Relaxed structures from a DFT study of a Si dangling bond (backed by three Si, a centre of the Pb family) near the interface of nitrided SiO2 on Si(001)

They can include metastable forms and reference structures, such as a clean host or a free molecule. Learned potentials proposed many of the starting structures, and made any amorphous part.

A reaction's end (H6N9O79Si169, net moment 1 μB), relaxed in r2SCAN:
263
Lattice="12.1738 0 0 0 12.1738 0 0.1774 0.0424 29.7856" pbc="T T T"
O 0.746 5.766 0.129
O 4.862 9.844 0.167
O 7.215 2.591 0.303
Si 10.697 11.716 0.332
Si 1.613 0.285 0.365
Si 8.765 3.044 0.557
O 1.286 3.407 0.641
Si 4.032 5.379 0.55
Si 10.765 7.878 0.593
Si 6.36 10.36 0.608
Si 5.781 1.911 0.662
Si 8.485 6.995 0.728
Si 3.414 9.277 0.72
Si 0.074 6.338 1.555
Si 9.792 1.255 1.734
Si 1.411 2.205 1.746
Si 10.943 9.872 1.809
Si 4.854 3.661 1.901
Si 8.611 4.962 1.883
Si 3.755 7.289 1.872
Si 7.348 8.642 1.907
Si 6.105 0.034 1.998
Si 2.419 10.935 1.966
Si 11.643 1.84 3.101
Si 10.558 5.44 3.089
Si 1.838 6.755 3.122
Si 8.027 0.615 3.217
Si 6.737 4.322 3.197
Si 5.554 7.917 3.243
Si 9.165 9.285 3.247
Si 0.595 10.302 3.246
Si 3.079 2.969 3.25
Si 4.242 11.641 3.298
Si 9.856 7.328 4.447
Si 0.036 0.026 4.532
Si 7.379 2.475 4.534
Si 11.055 3.649 4.521
Si 2.429 4.883 4.485
Si 6.147 6.105 4.601
Si 1.252 8.506 4.586
Si 4.898 9.76 4.57
Si 3.702 1.246 4.688
Si 8.579 11.028 4.662
Si 9.208 3.08 5.891
Si 0.661 4.279 5.913
Si 4.268 5.49 5.882
Si 8.026 6.724 5.87
Si 11.602 7.92 5.92
Si 3.086 9.137 5.929
Si 6.723 10.38 5.941
Si 1.838 0.621 5.955
Si 5.575 1.862 5.95
Si 10.429 11.614 5.963
Si 6.14 0.024 7.309
Si 9.804 1.27 7.289
Si 1.26 2.471 7.293
Si 4.916 3.692 7.278
Si 8.603 4.91 7.262
Si 0.047 6.104 7.279
Si 3.692 7.306 7.278
Si 7.376 8.536 7.258
Si 11.021 9.755 7.289
Si 2.473 10.959 7.291
Si 7.983 0.629 8.641
Si 3.091 3.073 8.647
Si 6.754 4.317 8.62
Si 10.408 5.52 8.649
Si 5.538 7.918 8.62
Si 9.184 9.154 8.641
Si 4.301 11.583 8.646
Si 11.618 1.872 8.659
Si 1.87 6.713 8.65
Si 0.669 10.342 8.663
Si 0.06 0.018 9.985
Si 3.679 1.236 9.993
Si 7.364 2.471 9.961
Si 11.03 3.709 10.005
Si 2.508 4.907 10.024
Si 6.156 6.127 10.019
Si 9.791 7.34 10.024
Si 1.262 8.519 10.041
Si 4.907 9.74 9.992
Si 8.58 10.973 10.005
Si 5.524 1.861 11.297
Si 9.189 3.1 11.317
Si 6.737 10.346 11.341
Si 10.424 11.578 11.345
Si 1.868 0.608 11.373
Si 0.682 4.296 11.378
Si 4.334 5.543 11.399
Si 7.975 6.727 11.401
Si 11.601 7.939 11.413
Si 3.091 9.131 11.395
Si 6.079 0.017 12.63
Si 9.837 1.276 12.624
Si 1.311 2.457 12.714
Si 4.984 3.682 12.684
Si 8.587 4.875 12.74
Si 12.22 6.099 12.76
Si 3.727 7.359 12.819
Si 7.35 8.554 12.761
Si 10.999 9.787 12.773
Si 2.424 10.94 12.757
Si 7.948 0.69 13.847
Si 11.643 1.854 14.042
Si 3.186 3.064 14.025
Si 4.272 11.563 14.04
Si 6.77 4.264 14.113
Si 10.408 5.435 14.123
Si 1.849 6.733 14.132
Si 9.16 9.208 14.119
Si 5.573 7.98 14.207
Si 0.614 10.364 14.209
Si 8.508 11.171 15.302
Si 3.756 1.233 15.381
Si 7.405 2.378 15.367
Si 2.525 4.85 15.38
Si 9.803 7.303 15.397
Si 12.184 0.089 15.516
Si 11.045 3.602 15.509
Si 6.172 6.051 15.511
Si 1.2 8.501 15.598
Si 4.961 9.889 15.555
H 10.847 10.19 16.097
H 10.902 9.531 16.493
Si 5.75 1.297 16.632
Si 10.105 0.038 16.696
Si 1.864 0.92 16.735
Si 9.362 2.442 16.682
Si 0.89 3.878 16.736
Si 4.177 5.814 16.746
Si 7.944 6.976 16.739
Si 6.609 11.238 16.705
Si 3.196 8.882 16.806
Si 11.57 7.592 16.87
O 3.733 7.357 17.045
O 7.26 8.492 17.022
O 1.398 2.405 17.284
H 5.571 1.862 17.996
O 0.776 4.85 18.035
O 2.313 12.139 17.997
O 9.009 3.237 18.119
O 4.214 5.159 18.246
N 9.952 11.325 18.225
O 0.398 10.453 18.349
N 3.001 9.479 18.446
N 7.175 10.806 18.365
Si 7.039 9.1 18.526
Si 1.936 10.78 18.804
Si 8.417 6.688 19.035
O 5.563 8.724 19.029
Si 8.474 11.662 19.095
Si 11.193 10.569 19.193
O 8.207 1.093 19.288
Si 11.213 7.444 19.254
O 8.128 8.281 19.429
Si 8.381 2.697 19.516
Si 0.858 5.208 19.604
O 7.154 5.833 19.555
Si 4.067 8.738 19.613
N 9.955 6.202 19.69
Si 3.812 5.59 19.766
O 0.44 6.778 19.788
O 6.904 3.279 19.9
O 3.709 7.195 19.965
N 10.974 9.007 20.037
O 2.357 4.974 20.154
O 11.885 4.335 20.343
O 1.94 11.02 20.403
O 11.338 11.699 20.371
Si 6.554 4.726 20.558
O 8.765 11.146 20.61
Si 10.361 4.794 20.723
O 4.96 4.928 20.7
N 9.393 3.293 20.805
O 4.042 9.635 20.969
Si 10.095 11.67 21.416
Si 2.901 10.582 21.631
Si 10.74 9.005 21.777
O 7.349 4.983 21.951
O 9.836 0.89 22.093
O 9.426 8.185 22.235
Si 9.309 2.391 22.316
O 10.462 5.34 22.268
O 3.454 11.95 22.288
O 10.499 10.489 22.416
O 12.039 8.457 22.579
O 2.157 9.71 22.757
O 7.841 2.224 23.027
O 5.831 0.504 23.073
O 10.373 3.002 23.353
Si 7.051 5.638 23.397
Si 4.291 0.319 23.547
Si 10.978 4.483 23.549
O 5.452 5.53 23.476
O 0.414 4.44 23.61
O 7.444 7.202 23.551
Si 0.942 9.1 23.608
Si 8.753 8.155 23.72
Si 6.976 1.218 23.978
O 2.894 5.235 23.996
O 3.842 1.773 24.145
O 8.398 9.637 24.302
O 7.787 4.765 24.547
O 7.906 0.059 24.563
Si 4.366 5.428 24.636
H 9.682 7.522 24.649
O 1.427 7.908 24.586
O 0.359 10.266 24.553
Si 1.57 4.639 24.711
O 4.141 11.396 24.73
O 10.37 5.025 24.94
Si 8.731 10.987 25.149
O 10.284 11.451 25.079
O 6.176 1.949 25.226
Si 4.619 2.454 25.428
O 1.873 3.291 25.543
O 4.655 4.077 25.485
O 4.5 6.786 25.505
Si 8.966 4.626 25.655
Si 11.657 10.912 25.731
O 1.103 5.652 25.859
O 5.349 9.387 25.881
Si 0.894 7.224 25.953
Si 4.348 10.652 26.134
O 11.496 7.433 26.22
O 9.041 3.124 26.256
Si 5.252 7.862 26.459
O 0.353 12.045 26.483
O 2.968 10.006 26.709
O 8.363 10.754 26.705
O 6.729 7.354 26.791
N 3.766 2.04 26.89
O 8.696 5.635 26.867
O 11.248 9.874 26.895
Si 2.283 2.928 27.07
O 1.688 7.782 27.231
O 9.207 8.184 27.241
O 4.849 11.744 27.24
Si 10.804 8.395 27.312
O 10.791 1.475 27.473
Si 8.134 7.003 27.485
Si 9.389 2.252 27.586
O 1.146 2.016 27.729
Si 2.857 8.743 27.731
Si 12.24 0.835 27.756
H 7.26 1.333 27.787
O 4.288 7.962 27.762
N 8.226 1.036 27.856
Si 4.206 0.843 28.04
O 2.334 4.239 28.047
Si 8.44 11.537 28.121
O 9.538 3.301 28.832
O 11.335 8.088 28.794
O 9.86 11.318 28.897
O 2.944 0.409 28.965
O 5.343 1.477 29.003
O 7.292 10.839 29.023
O 7.92 6.803 29.061
H 5.116 5.621 29.174
O 2.553 9.192 29.239
N 0.21 0.1 29.341
Si 2.09 4.696 29.602

A reaction's end (H6N9O79Si169, net moment 1 μB), relaxed in r2SCAN:
263
Lattice="12.1738 0 0 0 12.1738 0 0.1774 0.0424 29.7856" pbc="T T T"
O 0.747 5.767 0.131
O 4.861 9.843 0.168
O 7.216 2.588 0.306
Si 10.695 11.717 0.333
Si 1.613 0.285 0.366
Si 8.766 3.044 0.557
O 1.286 3.408 0.644
Si 4.034 5.378 0.551
Si 10.764 7.874 0.594
Si 6.359 10.359 0.611
Si 5.782 1.91 0.665
Si 8.484 6.992 0.731
Si 3.414 9.276 0.72
Si 0.075 6.337 1.558
Si 9.794 1.256 1.735
Si 1.413 2.204 1.748
Si 10.944 9.87 1.807
Si 4.857 3.661 1.902
Si 8.613 4.96 1.885
Si 3.757 7.287 1.872
Si 7.349 8.642 1.907
Si 6.106 0.033 2.001
Si 2.42 10.935 1.966
Si 11.646 1.838 3.102
Si 10.561 5.438 3.091
Si 1.84 6.753 3.123
Si 8.029 0.614 3.218
Si 6.74 4.32 3.198
Si 5.556 7.915 3.243
Si 9.168 9.283 3.246
Si 0.596 10.3 3.245
Si 3.081 2.967 3.251
Si 4.243 11.64 3.3
Si 9.86 7.326 4.447
Si 0.039 0.024 4.531
Si 7.382 2.473 4.535
Si 11.059 3.647 4.523
Si 2.433 4.882 4.485
Si 6.152 6.104 4.601
Si 1.256 8.505 4.586
Si 4.901 9.758 4.57
Si 3.705 1.244 4.689
Si 8.583 11.026 4.661
Si 9.212 3.078 5.891
Si 0.666 4.277 5.913
Si 4.274 5.487 5.882
Si 8.03 6.722 5.87
Si 11.606 7.918 5.92
Si 3.09 9.134 5.928
Si 6.727 10.378 5.94
Si 1.842 0.619 5.954
Si 5.579 1.86 5.951
Si 10.434 11.612 5.962
Si 6.146 0.022 7.308
Si 9.81 1.268 7.289
Si 1.268 2.469 7.293
Si 4.922 3.691 7.278
Si 8.608 4.907 7.262
Si 0.053 6.101 7.278
Si 3.699 7.302 7.276
Si 7.381 8.534 7.257
Si 11.027 9.753 7.288
Si 2.479 10.957 7.289
Si 7.989 0.627 8.639
Si 3.099 3.07 8.648
Si 6.76 4.314 8.62
Si 10.415 5.516 8.648
Si 1.878 6.708 8.648
Si 5.544 7.916 8.618
Si 9.191 9.151 8.639
Si 4.307 11.58 8.643
Si 11.626 1.871 8.658
Si 0.676 10.339 8.661
Si 0.071 0.017 9.982
Si 3.69 1.232 9.992
Si 7.373 2.469 9.961
Si 11.04 3.707 10.006
Si 2.513 4.904 10.025
Si 6.162 6.125 10.018
Si 9.797 7.336 10.021
Si 1.272 8.515 10.035
Si 4.914 9.737 9.99
Si 8.588 10.971 10.002
Si 5.535 1.852 11.298
Si 9.199 3.096 11.316
Si 6.745 10.343 11.338
Si 10.435 11.577 11.337
Si 1.878 0.608 11.371
Si 0.689 4.294 11.385
Si 4.339 5.541 11.397
Si 7.981 6.723 11.398
Si 11.613 7.932 11.403
Si 3.097 9.13 11.392
Si 9.85 1.271 12.621
Si 6.094 12.184 12.635
Si 1.32 2.452 12.72
Si 4.989 3.675 12.676
Si 8.595 4.873 12.737
Si 12.226 6.102 12.763
Si 3.731 7.357 12.817
Si 7.36 8.552 12.757
Si 11.015 9.781 12.754
Si 2.434 10.941 12.754
Si 7.971 0.672 13.851
Si 11.652 1.84 14.047
Si 3.196 3.065 14.027
Si 4.283 11.557 14.04
Si 6.777 4.245 14.101
Si 10.411 5.44 14.126
Si 1.851 6.743 14.138
Si 9.185 9.203 14.101
Si 5.58 7.972 14.201
Si 0.618 10.361 14.2
Si 8.556 11.153 15.305
Si 3.774 1.23 15.38
Si 7.419 2.366 15.36
Si 2.53 4.856 15.38
Si 9.81 7.317 15.397
Si 12.198 0.067 15.52
Si 11.054 3.6 15.503
Si 6.173 6.029 15.493
Si 1.208 8.529 15.602
Si 4.979 9.882 15.554
Si 5.773 1.278 16.627
Si 10.137 0.048 16.7
Si 1.878 0.918 16.726
Si 9.373 2.441 16.673
Si 0.895 3.876 16.731
Si 4.183 5.817 16.744
Si 7.923 6.963 16.734
Si 6.644 11.218 16.691
Si 3.212 8.889 16.816
Si 11.594 7.623 16.854
O 3.746 7.363 17.048
O 7.119 8.413 17.053
H 9.59 8.961 17.128
O 1.404 2.401 17.272
H 9.389 9.629 17.396
H 5.598 1.835 17.994
O 0.771 4.844 18.032
O 2.332 12.141 17.99
O 9.02 3.224 18.117
O 4.221 5.163 18.245
N 7.226 10.782 18.346
N 10.001 11.406 18.264
O 0.409 10.465 18.355
Si 7.023 9.084 18.545
N 3.009 9.484 18.457
Si 1.95 10.791 18.805
Si 8.424 6.68 19.026
O 5.566 8.767 19.119
Si 8.489 11.675 19.103
Si 11.225 7.45 19.244
Si 11.219 10.592 19.219
O 8.185 1.096 19.294
O 8.131 8.268 19.425
Si 8.38 2.698 19.515
O 7.161 5.829 19.55
Si 0.861 5.206 19.6
Si 4.054 8.744 19.645
N 9.965 6.202 19.681
Si 3.814 5.591 19.764
O 0.448 6.778 19.782
O 6.904 3.282 19.898
O 3.702 7.194 19.967
N 10.976 9.015 20.034
O 2.36 4.969 20.147
O 11.89 4.335 20.346
O 1.944 11.046 20.4
O 11.366 11.695 20.418
Si 6.556 4.729 20.556
O 8.779 11.151 20.615
Si 10.365 4.796 20.72
O 4.962 4.933 20.7
N 9.394 3.294 20.804
O 4.004 9.627 21.008
Si 10.101 11.67 21.438
Si 2.876 10.6 21.645
Si 10.725 9 21.776
O 7.349 4.988 21.949
O 9.836 0.893 22.106
O 9.405 8.185 22.226
Si 9.307 2.395 22.318
O 10.462 5.345 22.265
O 3.439 11.965 22.299
O 10.484 10.478 22.433
O 12.019 8.445 22.582
O 2.111 9.743 22.765
O 7.838 2.227 23.026
O 5.822 0.515 23.071
O 10.368 3.01 23.355
Si 7.046 5.637 23.398
Si 10.976 4.49 23.549
O 5.448 5.522 23.476
Si 4.285 0.329 23.553
O 0.411 4.445 23.613
O 7.433 7.202 23.557
Si 0.915 9.097 23.613
Si 8.742 8.158 23.717
Si 6.97 1.223 23.978
O 2.89 5.237 24.001
O 3.837 1.782 24.153
O 8.386 9.638 24.303
O 7.785 4.764 24.546
O 7.894 0.058 24.562
Si 4.363 5.431 24.638
H 9.679 7.527 24.64
O 1.423 7.905 24.579
O 0.326 10.247 24.571
Si 1.565 4.643 24.716
O 4.142 11.402 24.734
O 10.366 5.034 24.939
O 10.268 11.456 25.091
O 6.174 1.957 25.228
Si 8.717 10.987 25.153
Si 4.618 2.461 25.434
O 1.868 3.294 25.547
O 4.652 4.084 25.494
O 4.5 6.793 25.5
Si 8.964 4.628 25.654
Si 11.638 10.912 25.746
O 1.095 5.656 25.863
O 5.348 9.391 25.883
Si 0.889 7.229 25.951
Si 4.348 10.657 26.137
O 11.491 7.447 26.213
O 9.043 3.126 26.254
Si 5.249 7.865 26.459
O 0.345 12.043 26.486
O 2.967 10.012 26.711
O 8.347 10.754 26.708
O 6.724 7.354 26.796
N 3.765 2.043 26.895
O 8.69 5.634 26.867
O 11.23 9.883 26.917
Si 2.28 2.93 27.073
O 1.682 7.791 27.227
O 9.2 8.182 27.243
O 4.851 11.748 27.243
Si 10.797 8.396 27.317
O 10.79 1.478 27.477
Si 8.129 7.001 27.488
Si 9.388 2.255 27.585
O 1.146 2.015 27.731
Si 2.854 8.747 27.73
Si 12.238 0.836 27.759
H 7.258 1.336 27.774
O 4.282 7.962 27.76
N 8.223 1.04 27.851
Si 4.205 0.845 28.044
O 2.331 4.241 28.05
Si 8.434 11.541 28.122
O 9.535 3.304 28.832
O 11.332 8.073 28.793
O 9.854 11.325 28.899
O 2.943 0.408 28.966
O 5.342 1.479 29.007
O 7.288 10.844 29.027
O 7.919 6.798 29.064
H 5.116 5.62 29.174
O 2.551 9.192 29.24
N 0.209 0.1 29.342
Si 2.09 4.696 29.606

A reaction's end (H6N9O79Si169, net moment 1 μB), relaxed in r2SCAN:
263
Lattice="12.1738 0 0 0 12.1738 0 0.1774 0.0424 29.7856" pbc="T T T"
O 0.753 5.763 0.131
O 4.869 9.839 0.164
O 7.224 2.584 0.305
Si 10.701 11.716 0.331
Si 1.619 0.282 0.366
Si 4.041 5.375 0.549
Si 8.773 3.042 0.553
O 1.295 3.403 0.64
Si 10.773 7.869 0.592
Si 6.366 10.358 0.607
Si 5.79 1.907 0.665
Si 8.494 6.987 0.726
Si 3.421 9.271 0.717
Si 0.083 6.332 1.558
Si 9.8 1.253 1.732
Si 1.42 2.201 1.745
Si 10.95 9.867 1.803
Si 4.864 3.658 1.9
Si 8.621 4.956 1.883
Si 3.765 7.283 1.87
Si 7.356 8.637 1.901
Si 6.111 0.029 2
Si 2.426 10.928 1.963
Si 11.652 1.833 3.098
Si 10.569 5.431 3.089
Si 1.849 6.747 3.12
Si 8.036 0.608 3.214
Si 3.089 2.961 3.247
Si 6.749 4.314 3.194
Si 5.565 7.91 3.239
Si 9.175 9.275 3.242
Si 0.602 10.293 3.242
Si 4.248 11.632 3.296
Si 9.866 7.318 4.444
Si 0.044 0.017 4.526
Si 7.388 2.466 4.53
Si 11.066 3.639 4.52
Si 2.441 4.875 4.482
Si 6.159 6.096 4.596
Si 1.26 8.497 4.584
Si 4.908 9.751 4.566
Si 3.709 1.237 4.684
Si 8.589 11.019 4.656
Si 1.845 0.613 5.949
Si 5.583 1.849 5.944
Si 9.218 3.069 5.886
Si 0.675 4.269 5.91
Si 4.283 5.476 5.876
Si 8.036 6.712 5.866
Si 11.612 7.906 5.919
Si 3.096 9.125 5.923
Si 6.733 10.37 5.936
Si 10.439 11.604 5.957
Si 6.152 0.014 7.303
Si 9.816 1.26 7.284
Si 1.276 2.462 7.291
Si 4.926 3.677 7.273
Si 8.612 4.896 7.259
Si 0.057 6.088 7.278
Si 3.706 7.291 7.268
Si 7.385 8.524 7.251
Si 11.031 9.743 7.283
Si 2.481 10.95 7.28
Si 7.995 0.619 8.634
Si 3.108 3.059 8.65
Si 6.763 4.296 8.616
Si 10.417 5.499 8.648
Si 1.888 6.694 8.64
Si 5.548 7.904 8.612
Si 9.195 9.139 8.631
Si 4.308 11.572 8.634
Si 11.632 1.865 8.651
Si 0.682 10.33 8.653
Si 3.701 1.219 9.994
Si 7.381 2.455 9.964
Si 11.037 3.689 10.012
Si 2.517 4.893 10.025
Si 6.158 6.106 10.007
Si 9.8 7.322 10.013
Si 1.284 8.503 10.021
Si 4.908 9.729 9.977
Si 8.591 10.96 9.992
Si 0.079 12.186 9.97
Si 5.55 1.837 11.306
Si 9.2 3.073 11.335
Si 6.739 10.335 11.315
Si 10.442 11.566 11.319
Si 1.883 0.599 11.364
Si 0.69 4.283 11.382
Si 4.34 5.534 11.401
Si 7.979 6.696 11.379
Si 11.627 7.915 11.382
Si 3.099 9.122 11.389
Si 9.852 1.232 12.639
Si 6.101 12.158 12.646
Si 1.32 2.441 12.711
Si 4.998 3.665 12.674
Si 8.601 4.863 12.745
Si 7.335 8.53 12.708
Si 11.041 9.771 12.715
Si 2.434 10.935 12.75
Si 12.227 6.093 12.756
Si 3.725 7.354 12.824
Si 7.974 0.635 13.878
Si 11.66 1.82 14.047
Si 3.196 3.061 14.012
Si 9.182 9.171 13.984
Si 4.279 11.553 14.043
Si 6.785 4.229 14.104
Si 10.418 5.439 14.131
Si 1.84 6.737 14.142
Si 5.581 7.973 14.196
Si 0.621 10.354 14.195
Si 3.768 1.236 15.372
Si 7.427 2.346 15.375
Si 2.535 4.847 15.366
Si 9.776 7.331 15.358
Si 8.582 11.028 15.407
Si 12.203 0.058 15.534
Si 11.054 3.585 15.486
Si 6.173 6.027 15.486
Si 1.195 8.521 15.6
Si 4.972 9.884 15.56
H 8.901 9.949 16.455
Si 5.747 1.307 16.638
Si 10.149 0.067 16.721
Si 1.883 0.925 16.733
Si 9.386 2.441 16.683
Si 0.891 3.875 16.706
Si 4.183 5.822 16.73
Si 7.919 6.978 16.717
Si 6.594 11.256 16.718
Si 3.199 8.894 16.816
Si 11.382 8.084 16.876
O 3.733 7.364 17.037
O 7.132 8.434 17.043
H 10.843 9.469 16.955
O 1.404 2.412 17.276
H 5.565 1.887 17.995
O 0.731 4.894 17.968
O 2.356 12.161 17.997
O 9.028 3.239 18.115
O 4.236 5.169 18.229
N 9.989 11.403 18.269
O 0.428 10.501 18.388
N 7.192 10.809 18.362
Si 7.03 9.104 18.534
N 3.019 9.497 18.458
Si 1.97 10.813 18.819
Si 8.422 6.695 19.009
O 5.579 8.753 19.112
Si 8.481 11.684 19.102
Si 11.198 7.478 19.235
Si 11.214 10.602 19.22
O 8.181 1.111 19.289
O 8.163 8.295 19.39
Si 8.381 2.711 19.511
Si 0.845 5.231 19.543
O 7.145 5.869 19.545
Si 4.066 8.749 19.64
Si 3.81 5.599 19.742
N 9.957 6.213 19.671
O 0.435 6.801 19.723
O 6.909 3.311 19.88
O 3.699 7.201 19.954
N 10.975 9.031 20.049
O 2.344 4.982 20.086
O 11.886 4.352 20.297
O 1.974 11.067 20.413
O 11.359 11.704 20.423
Si 6.551 4.753 20.543
O 8.767 11.166 20.618
Si 10.367 4.807 20.703
O 4.953 4.942 20.687
N 9.396 3.305 20.8
O 4.024 9.626 21.006
Si 10.093 11.678 21.438
Si 2.901 10.602 21.652
Si 10.729 9.015 21.785
O 7.349 5.007 21.935
O 9.83 0.903 22.107
O 10.487 5.351 22.248
O 9.416 8.188 22.235
Si 9.309 2.407 22.314
O 3.466 11.965 22.306
O 10.475 10.491 22.44
O 12.028 8.463 22.587
O 2.132 9.743 22.768
O 7.843 2.245 23.029
O 5.842 0.52 23.081
O 10.377 3.019 23.346
Si 7.053 5.644 23.39
Si 10.992 4.496 23.535
O 5.457 5.515 23.476
Si 4.305 0.333 23.561
O 0.426 4.441 23.603
O 7.431 7.212 23.553
Si 0.931 9.104 23.615
Si 8.741 8.165 23.72
Si 6.986 1.235 23.984
O 2.901 5.237 24.003
O 3.854 1.786 24.157
O 8.387 9.647 24.303
O 7.804 4.772 24.531
O 7.918 0.075 24.566
Si 4.374 5.431 24.64
O 1.434 7.906 24.577
O 0.346 10.253 24.576
Si 1.574 4.641 24.713
H 9.669 7.532 24.652
O 4.158 11.406 24.741
O 10.383 5.044 24.925
O 10.282 11.452 25.096
O 6.188 1.964 25.236
Si 8.728 10.994 25.153
Si 4.631 2.465 25.441
O 1.876 3.293 25.547
O 4.661 4.088 25.503
O 4.514 6.796 25.496
Si 8.982 4.635 25.641
Si 11.653 10.913 25.75
O 1.097 5.654 25.855
Si 0.897 7.228 25.946
O 5.361 9.393 25.887
Si 4.36 10.656 26.141
O 9.06 3.135 26.246
O 11.5 7.453 26.208
Si 5.262 7.865 26.459
O 0.357 12.048 26.488
O 2.978 10.008 26.711
O 8.353 10.757 26.707
O 6.737 7.355 26.795
N 3.773 2.044 26.898
O 8.709 5.641 26.855
O 11.249 9.885 26.924
Si 2.289 2.931 27.073
O 1.694 7.784 27.223
O 9.213 8.188 27.249
O 4.859 11.747 27.249
Si 10.81 8.398 27.317
O 10.8 1.483 27.476
Si 8.144 7.003 27.484
Si 9.397 2.261 27.578
O 1.155 2.018 27.735
Si 2.864 8.741 27.727
Si 12.246 0.839 27.76
N 8.232 1.045 27.843
H 7.267 1.342 27.762
O 4.293 7.959 27.759
Si 4.212 0.844 28.046
O 2.339 4.244 28.047
Si 8.44 11.546 28.119
O 9.54 3.308 28.827
O 11.346 8.067 28.792
O 9.86 11.328 28.896
O 2.95 0.406 28.967
O 5.348 1.478 29.009
O 7.295 10.851 29.026
O 7.932 6.788 29.059
H 5.125 5.615 29.172
O 2.559 9.186 29.237
N 0.215 0.1 29.342
Si 2.097 4.694 29.604
